Relaxed surfaces of RbBi4Mo8W18 (P4/mmm)

Miller indices refer to the conventional cell with roughly a = 4.5 Å, c = 28.9 Å. A slab's termination, or an adsorbate's site, needn't be the most stable one. Unless it was free, the lattice is the bulk crystal's, which may come from another functional.

A (113) slab (16 Bi, 32 Mo, 4 Rb and 72 W atoms), relaxed in r2SCAN with the first 52 atoms held:
124
Lattice="6.3812 0 0 3.1906 30.4018 0 0 0 28.0133" pbc="T T F"
Mo 4.786 19.673 11.947
Mo 7.976 19.673 11.947
W 3.191 4.712 12.027
W 6.381 4.713 12.027
W 1.595 9.682 11.995
W 4.786 9.682 11.995
W 3.191 14.673 11.97
W 6.381 14.674 11.97
Bi 4.786 29.859 11.964
Bi 7.976 29.859 11.964
Rb 3.191 26.384 12.492
Mo 1.595 2.692 13.038
Mo 4.786 2.692 13.038
W 3.191 7.692 13.015
W 6.381 7.692 13.015
W 1.595 12.684 12.99
W 4.786 12.684 12.99
W 3.191 17.653 12.958
W 6.381 17.654 12.958
Bi 4.786 22.909 13.021
Bi 7.976 22.909 13.021
Mo 3.191 20.537 13.915
Mo 6.381 20.549 13.919
W 1.595 5.674 14.027
W 4.786 5.674 14.027
W 3.191 10.68 14.007
W 6.381 10.68 14.007
W 4.786 15.687 13.987
W 7.976 15.687 13.987
Mo 3.191 0.824 14.099
Mo 6.381 0.812 14.095
W 1.595 8.677 15.023
W 4.786 8.677 15.023
W 3.191 13.669 14.998
W 6.381 13.669 14.998
Mo 4.786 18.669 14.976
Mo 7.976 18.669 14.976
Bi 4.786 28.854 14.993
Bi 7.976 28.854 14.993
W 3.191 3.708 15.055
W 6.381 3.707 15.055
Rb 6.381 25.379 15.521
W 3.191 6.688 16.044
W 6.381 6.687 16.044
W 1.595 11.679 16.019
W 4.786 11.679 16.019
W 3.191 16.649 15.987
W 6.381 16.648 15.986
Bi 4.786 21.904 16.049
Bi 7.976 21.904 16.049
Mo 1.595 1.688 16.066
Mo 4.786 1.688 16.066
Mo 3.191 3.397 8.09
Mo 6.381 3.416 8.091
W 1.631 7.706 8.162
W 4.75 7.706 8.162
W 6.381 12.606 8.189
Bi 1.59 0.95 8.606
Bi 4.791 0.95 8.606
W 3.191 5.823 9.005
W 6.381 5.844 8.985
Rb 6.381 27.753 8.981
W 1.497 10.714 9.09
W 4.884 10.714 9.09
W 3.191 15.641 9.143
W 6.381 15.652 9.128
Mo 4.78 20.443 9.065
Mo 7.982 20.443 9.065
Bi 4.789 23.392 9.183
Bi 7.974 23.392 9.183
W 1.587 13.696 9.929
W 4.794 13.696 9.929
W 3.191 18.605 9.938
W 6.381 18.574 9.905
Mo 1.596 3.756 10.028
Mo 4.786 3.756 10.028
W 3.191 8.732 9.974
W 6.381 8.714 9.983
Mo 3.191 21.493 10.813
Mo 6.381 21.47 10.803
Mo 3.191 1.784 11.023
Mo 6.381 1.799 11.021
W 3.191 11.697 10.97
W 6.381 11.691 11.019
W 4.786 16.668 10.972
W 7.977 16.668 10.972
W 1.6 6.7 11.053
W 4.781 6.7 11.053
W 1.595 4.692 17.042
W 4.786 4.692 17.042
W 3.191 9.67 16.994
W 6.381 9.664 17.043
W 1.59 14.661 16.961
W 4.791 14.661 16.961
Mo 3.191 19.573 16.992
Mo 6.381 19.566 16.989
Mo 3.191 30.278 17.207
Mo 6.381 30.284 17.203
W 3.191 12.646 18.03
W 6.381 12.629 18.04
Mo 4.786 17.605 17.986
Mo 7.977 17.605 17.986
W 3.191 2.784 18.105
W 6.381 2.759 18.078
W 1.604 7.665 18.084
W 4.777 7.665 18.084
Bi 4.786 28.37 18.83
Bi 7.977 28.37 18.83
Mo 1.591 0.918 18.948
Mo 4.79 0.918 18.948
W 3.191 5.708 18.885
W 6.381 5.721 18.87
W 1.693 10.647 18.923
W 4.688 10.647 18.923
W 3.191 15.519 19.026
W 6.381 15.536 19.011
Rb 3.191 24.016 19.031
Bi 4.79 20.411 19.407
Bi 7.972 20.411 19.407
W 3.191 8.755 19.824
W 1.561 13.655 19.851
W 4.82 13.655 19.851
Mo 3.191 17.95 19.921
Mo 6.381 17.96 19.925

A (111) slab (16 Bi, 32 Mo, 4 Rb and 72 W atoms), relaxed in r2SCAN with the first 45 atoms held:
124
Lattice="6.3812 0 0 3.1906 29.0315 0 0 0 28.4113" pbc="T T F"
W 3.191 7.739 12.016
W 6.381 7.74 12.016
Mo 4.786 22.004 11.988
Mo 7.976 22.004 11.988
W 3.191 10.86 12.361
W 6.381 10.861 12.361
Bi 4.786 25.393 12.363
Bi 7.976 25.393 12.363
W 3.191 13.99 12.707
W 6.381 13.99 12.707
Bi 1.595 2.587 13.051
Bi 4.786 2.587 13.051
W 3.191 17.119 13.053
W 6.381 17.119 13.053
Mo 1.595 5.975 13.426
Mo 4.786 5.975 13.426
W 3.191 20.24 13.398
W 6.381 20.239 13.398
Mo 3.191 23.273 13.733
Mo 6.381 23.259 13.732
W 1.595 9.098 13.771
W 4.786 9.098 13.771
W 1.595 12.243 14.119
W 4.786 12.243 14.119
Rb 3.191 28.33 14.293
W 4.786 15.386 14.466
W 7.976 15.386 14.466
W 4.786 18.531 14.814
W 7.976 18.531 14.814
Mo 3.191 4.37 14.853
Mo 6.381 4.356 14.852
W 3.191 7.39 15.187
W 6.381 7.389 15.187
Mo 4.786 21.654 15.159
Mo 7.976 21.654 15.159
W 3.191 10.51 15.532
W 6.381 10.51 15.532
Bi 4.786 25.042 15.534
Bi 7.976 25.042 15.534
W 3.191 13.639 15.878
W 6.381 13.639 15.878
Bi 1.595 2.236 16.222
Bi 4.786 2.236 16.222
W 3.191 16.768 16.224
W 6.381 16.769 16.224
Rb 3.191 28.18 7.463
W 4.849 16.093 8.362
W 7.913 16.093 8.362
Mo 3.191 5.67 8.466
Mo 6.381 5.772 8.455
Bi 4.785 24.939 8.46
Bi 7.978 24.939 8.46
W 4.545 19.18 8.608
W 8.217 19.18 8.608
W 3.191 8.094 8.906
W 6.381 8.285 8.889
Mo 4.927 22.06 8.901
Mo 7.836 22.06 8.901
W 6.381 10.996 9.303
Bi 1.578 3.339 9.434
Bi 4.803 3.339 9.434
W 3.191 11.402 9.371
W 3.191 14.372 9.522
W 6.381 14.377 9.555
W 3.191 17.43 9.938
W 6.381 17.469 9.902
W 6.381 20.501 10.244
Mo 1.591 6.41 10.282
Mo 4.79 6.41 10.282
W 3.191 20.565 10.283
Mo 6.381 23.551 10.504
W 1.621 9.487 10.609
W 4.761 9.487 10.609
Mo 3.191 23.558 10.551
W 1.592 12.613 10.935
W 4.789 12.613 10.935
Rb 6.381 28.657 10.864
W 4.8 15.71 11.325
W 7.963 15.71 11.325
Mo 3.191 4.659 11.621
Mo 6.381 4.69 11.644
W 4.783 18.848 11.702
W 7.979 18.848 11.702
W 3.191 19.853 16.534
W 6.381 19.876 16.519
Mo 1.603 5.666 16.568
Mo 4.778 5.666 16.568
W 1.596 8.787 16.887
W 4.786 8.787 16.887
Mo 3.191 22.92 16.929
Mo 6.381 22.942 16.952
W 1.61 11.922 17.261
W 4.771 11.922 17.261
W 4.783 15.02 17.643
W 7.98 15.02 17.643
W 4.811 18.138 17.966
W 7.951 18.138 17.966
Mo 3.191 4.094 18.108
Mo 6.381 4.131 18.103
W 6.381 7.099 18.295
Mo 4.783 21.198 18.282
Mo 7.979 21.198 18.282
W 3.191 7.13 18.357
W 3.191 10.177 18.696
W 6.381 10.215 18.655
Rb 6.381 28.384 18.669
W 3.191 13.263 19.038
W 6.381 13.268 19.065
Bi 4.774 24.233 19.143
Bi 7.988 24.233 19.143
W 6.381 16.215 19.216
W 3.191 16.621 19.275
Mo 1.649 5.467 19.622
Mo 4.732 5.467 19.622
W 3.191 19.341 19.686
W 6.381 19.485 19.666
W 1.38 8.463 19.953
W 5.002 8.463 19.953
Bi 1.588 2.617 20.118
Bi 4.793 2.617 20.118
Mo 3.191 21.827 20.115
Mo 6.381 21.902 20.112
W 1.653 11.577 20.228
W 4.728 11.577 20.228

A (111) slab (16 Bi, 32 Mo, 4 Rb and 72 W atoms), relaxed in r2SCAN with the first 49 atoms held:
124
Lattice="6.3812 0 0 3.1906 29.0315 0 0 0 28.2373" pbc="T T F"
W 4.786 18.531 11.817
W 7.976 18.531 11.817
Mo 3.191 4.37 11.856
Mo 6.381 4.356 11.854
W 3.191 7.39 12.19
W 6.381 7.389 12.19
Mo 4.786 21.654 12.162
Mo 7.976 21.654 12.162
W 3.191 10.51 12.535
W 6.381 10.51 12.535
Bi 4.786 25.042 12.536
Bi 7.976 25.042 12.536
W 3.191 13.639 12.881
W 6.381 13.639 12.881
Bi 1.595 2.236 13.225
Bi 4.786 2.236 13.225
W 3.191 16.768 13.227
W 6.381 16.769 13.227
Mo 1.595 5.625 13.6
Mo 4.786 5.625 13.6
W 3.191 19.888 13.572
W 6.381 19.89 13.572
W 1.595 8.747 13.945
W 4.786 8.747 13.945
Mo 3.191 22.909 13.906
Mo 6.381 22.922 13.907
W 1.595 11.892 14.293
W 4.786 11.892 14.293
Rb 6.381 27.98 14.466
W 4.786 15.036 14.64
W 7.976 15.036 14.64
Mo 3.191 4.006 15.026
Mo 6.381 4.019 15.027
W 4.786 18.18 14.988
W 7.976 18.18 14.988
Mo 4.786 21.303 15.333
Mo 7.976 21.303 15.333
W 3.191 7.038 15.361
W 6.381 7.039 15.361
W 3.191 10.159 15.706
W 6.381 10.159 15.706
Bi 4.786 24.691 15.708
Bi 7.976 24.691 15.708
W 3.191 13.288 16.052
W 6.381 13.288 16.052
Bi 1.595 1.886 16.396
Bi 4.786 1.886 16.396
W 3.191 16.418 16.398
W 6.381 16.418 16.398
Rb 6.381 27.898 7.652
W 1.555 12.579 8.197
W 4.826 12.579 8.197
W 1.781 15.809 8.473
W 4.6 15.809 8.473
Mo 6.381 5.325 8.65
Mo 3.191 5.398 8.612
W 5.049 18.784 8.739
W 7.713 18.784 8.739
Bi 4.785 24.663 8.67
Bi 7.977 24.663 8.67
W 6.381 7.76 9.097
W 3.191 7.865 9.108
Mo 4.694 21.765 9.084
Mo 8.069 21.765 9.084
W 3.191 10.924 9.365
W 6.381 10.915 9.39
Bi 1.606 3.01 9.652
Bi 4.775 3.01 9.652
W 3.191 13.993 9.725
W 6.381 14.014 9.705
W 3.191 17.135 10.086
W 6.381 17.07 10.095
W 3.191 20.178 10.369
W 6.381 20.214 10.425
Mo 1.605 6.058 10.461
Mo 4.776 6.058 10.461
Mo 3.191 23.205 10.67
Mo 6.381 23.196 10.701
W 1.594 9.141 10.785
W 4.787 9.141 10.785
Rb 3.191 28.258 11.019
W 1.587 12.249 11.152
W 4.794 12.249 11.152
W 4.777 15.372 11.519
W 7.986 15.372 11.519
Mo 1.596 5.327 16.737
Mo 4.785 5.327 16.737
W 3.191 19.506 16.719
W 6.381 19.526 16.684
W 1.592 8.444 17.075
W 4.79 8.444 17.075
Mo 3.191 22.573 17.104
Mo 6.381 22.592 17.117
W 1.595 11.551 17.464
W 4.786 11.551 17.464
W 1.638 14.666 17.822
W 4.743 14.666 17.822
W 4.805 17.797 18.123
W 7.957 17.797 18.123
Mo 3.191 3.767 18.278
Mo 6.381 3.756 18.277
W 3.191 6.775 18.505
W 6.381 6.767 18.507
Mo 4.787 20.848 18.453
Mo 7.975 20.848 18.453
Rb 3.191 28.026 18.796
W 3.191 9.839 18.856
W 6.381 9.825 18.858
W 3.191 12.777 19.06
W 6.381 13.164 19.118
Bi 4.781 23.863 19.326
Bi 7.981 23.863 19.326
W 6.381 15.826 19.418
W 3.191 16.33 19.475
Mo 1.604 5.094 19.779
Mo 4.777 5.094 19.779
W 6.381 19.09 19.82
W 3.191 18.996 19.871
W 1.591 8.164 20.057
W 4.79 8.164 20.057
Bi 1.602 2.261 20.281
Bi 4.779 2.261 20.281
Mo 3.191 21.48 20.285
Mo 6.381 21.508 20.303

A (110) slab (16 Bi, 32 Mo, 4 Rb and 72 W atoms), relaxed in r2SCAN with the first 47 atoms held:
124
Lattice="6.3812 0 0 0 28.8557 0 0 0 28.6624" pbc="T T F"
Bi 1.595 3.132 12.736
Bi 4.786 3.132 12.736
Mo 1.595 6.541 12.736
Mo 4.786 6.541 12.736
W 1.595 9.682 12.736
W 4.786 9.682 12.736
W 1.595 12.846 12.736
W 4.786 12.846 12.736
W 1.595 16.009 12.736
W 4.786 16.009 12.736
W 1.595 19.173 12.736
W 4.786 19.173 12.736
Mo 1.595 22.315 12.736
Mo 4.786 22.315 12.736
Bi 1.595 25.724 12.736
Bi 4.786 25.724 12.736
Rb 0 0 14.331
Mo 0 5.089 14.331
Mo 3.191 5.102 14.331
W 0 8.139 14.331
W 3.191 8.14 14.331
W 0 11.279 14.331
W 3.191 11.28 14.331
W 0 14.428 14.331
W 3.191 14.428 14.331
W 0 17.576 14.331
W 3.191 17.576 14.331
W 0 20.716 14.331
W 3.191 20.715 14.331
Mo 0 23.767 14.331
Mo 3.191 23.754 14.331
Bi 1.595 3.132 15.926
Bi 4.786 3.132 15.926
Mo 1.595 6.541 15.926
Mo 4.786 6.541 15.926
W 1.595 9.682 15.926
W 4.786 9.682 15.926
W 1.595 12.846 15.926
W 4.786 12.846 15.926
W 1.595 16.009 15.926
W 4.786 16.009 15.926
W 1.595 19.173 15.926
W 4.786 19.173 15.926
Mo 1.595 22.315 15.926
Mo 4.786 22.315 15.926
Bi 1.595 25.724 15.926
Bi 4.786 25.724 15.926
Rb 0 0 7.907
Bi 1.594 3.786 8.971
Bi 4.787 3.786 8.971
Bi 1.594 25.07 8.971
Bi 4.787 25.07 8.971
Mo 1.65 6.67 9.681
Mo 4.731 6.67 9.681
W 1.341 9.741 9.661
W 5.04 9.741 9.661
W 1.799 12.819 9.682
W 4.582 12.819 9.682
W 1.799 16.037 9.682
W 4.582 16.037 9.682
W 1.341 19.115 9.661
W 5.04 19.115 9.661
Mo 1.65 22.186 9.681
Mo 4.731 22.186 9.681
Rb 3.191 0 10.96
Mo 0 5.18 11.064
Mo 3.191 5.156 11.052
W 3.191 8.189 11.105
W 3.191 11.268 11.148
W 0 14.428 11.074
W 3.191 17.588 11.148
W 3.191 20.667 11.105
Mo 0 23.675 11.064
Mo 3.191 23.7 11.052
W 0 8.158 11.172
W 0 11.32 11.156
W 3.191 14.428 11.162
W 0 17.536 11.156
W 0 20.698 11.172
Mo 3.191 5.091 17.548
W 0 8.176 17.471
W 3.191 8.177 17.472
W 0 11.3 17.464
W 3.191 11.301 17.463
W 0 14.428 17.484
W 3.191 14.428 17.484
W 0 17.555 17.464
W 3.191 17.554 17.463
W 0 20.68 17.471
W 3.191 20.679 17.472
Mo 3.191 23.764 17.548
Mo 0 5.093 17.557
Mo 0 23.763 17.557
Rb 3.191 0 18.426
Mo 1.598 6.702 19.087
Mo 4.783 6.702 19.087
W 1.596 9.746 19.051
W 4.785 9.746 19.051
W 1.595 12.865 19.133
W 4.786 12.865 19.133
W 1.595 15.991 19.133
W 4.786 15.991 19.133
W 1.596 19.11 19.051
W 4.785 19.11 19.051
Mo 1.598 22.154 19.087
Mo 4.783 22.154 19.087
Bi 1.594 3.628 19.667
Bi 4.788 3.628 19.667
Bi 1.594 25.228 19.667
Bi 4.788 25.228 19.667
W 0 11.152 20.524
W 3.191 11.172 20.519
W 0 14.428 20.497
W 3.191 14.428 20.498
W 0 17.704 20.524
W 3.191 17.683 20.519
W 0 8.378 20.725
W 3.191 8.379 20.723
W 0 20.478 20.725
W 3.191 20.477 20.723
Mo 0 5.902 20.843
Mo 0 22.954 20.843
Mo 3.191 5.907 20.851
Mo 3.191 22.949 20.851

A (112) slab (16 Bi, 32 Mo, 4 Rb and 72 W atoms), relaxed in r2SCAN with the first 62 atoms held:
124
Lattice="6.3812 0 0 0 29.5528 0 0 0 30.5232" pbc="T T F"
Bi 1.595 2.025 12.201
Bi 4.786 2.025 12.201
W 0 10.325 12.402
W 3.191 10.324 12.402
W 1.595 18.376 12.549
W 4.786 18.376 12.549
Mo 1.595 5.353 12.937
Mo 4.786 5.353 12.937
W 0 13.399 13.082
W 3.191 13.399 13.082
Rb 0 28.175 13.082
Mo 1.595 21.444 13.227
Mo 4.786 21.444 13.227
W 1.595 8.421 13.615
W 4.786 8.421 13.615
W 0 16.473 13.762
W 3.191 16.473 13.762
Bi 1.595 24.772 13.963
Bi 4.786 24.772 13.963
Mo 0 3.591 14.181
Mo 3.191 3.604 14.184
W 1.595 11.51 14.298
W 4.786 11.51 14.298
W 0 19.538 14.44
W 3.191 19.539 14.44
W 0 6.569 14.839
W 3.191 6.571 14.84
W 1.595 14.598 14.981
W 4.786 14.598 14.981
Mo 0 22.505 15.096
Mo 3.191 22.518 15.099
Bi 1.595 1.336 15.316
Bi 4.786 1.336 15.316
W 0 9.635 15.517
W 3.191 9.636 15.517
W 1.595 17.688 15.664
W 4.786 17.688 15.664
Mo 1.595 4.664 16.052
Mo 4.786 4.664 16.052
W 0 12.71 16.197
W 3.191 12.71 16.197
Rb 3.191 27.486 16.197
Mo 1.595 20.755 16.343
Mo 4.786 20.755 16.343
W 1.595 7.732 16.73
W 4.786 7.732 16.73
W 0 15.784 16.877
W 3.191 15.784 16.877
Bi 1.595 24.083 17.079
Bi 4.786 24.083 17.079
Mo 0 2.915 17.299
Mo 3.191 2.902 17.296
W 1.595 10.821 17.413
W 4.786 10.821 17.413
W 0 18.85 17.555
W 3.191 18.849 17.555
W 0 5.882 17.955
W 3.191 5.881 17.955
W 1.595 13.909 18.096
W 4.786 13.909 18.096
Mo 0 21.829 18.214
Mo 3.191 21.816 18.211
Mo 3.191 5.769 7.949
Mo 0 5.752 7.984
Bi 1.583 3.319 8.634
Bi 4.798 3.319 8.634
W 3.191 8.102 8.697
W 0 8.155 8.665
Rb 3.191 0.129 9.307
W 0 10.766 9.361
W 3.191 11.241 9.467
Bi 1.605 22.071 9.775
Bi 4.776 22.071 9.775
Mo 1.603 6.164 9.879
Mo 4.778 6.164 9.879
W 3.191 13.838 10.041
W 0 14.28 10.146
W 1.612 9.146 10.543
W 4.769 9.146 10.543
W 0 16.903 10.734
W 3.191 17.394 10.796
Mo 0 4.282 11.033
Mo 3.191 4.262 11.014
W 1.562 12.213 11.195
W 4.82 12.213 11.195
W 3.191 20.053 11.308
W 0 20.228 11.465
W 0 7.287 11.754
W 3.191 7.272 11.779
W 1.625 15.288 11.87
W 4.756 15.288 11.87
Mo 0 23.069 12.083
Mo 3.191 23.056 12.087
W 3.191 8.919 18.615
W 0 8.976 18.626
W 1.602 16.975 18.724
W 4.779 16.975 18.724
Bi 1.593 1.228 19.147
Bi 4.788 1.228 19.147
Mo 1.694 4.152 19.067
Mo 4.687 4.152 19.067
W 0 11.987 19.288
W 3.191 12.031 19.303
Mo 1.588 20.034 19.447
Mo 4.793 20.034 19.447
W 1.355 7.125 19.745
W 5.027 7.125 19.745
W 3.191 15.028 19.95
Rb 0 26.864 19.887
W 0 15.082 19.969
W 1.846 10.158 20.411
W 4.535 10.158 20.411
Bi 1.602 23.243 20.507
Bi 4.779 23.243 20.507
W 3.191 18.056 20.625
W 0 18.037 20.669
W 1.335 13.203 21.095
W 5.046 13.203 21.095
Mo 3.191 20.842 21.379
Mo 0 20.886 21.373
W 1.813 16.16 21.731
W 4.568 16.16 21.731
Mo 1.546 19.199 22.385
Mo 4.836 19.199 22.385
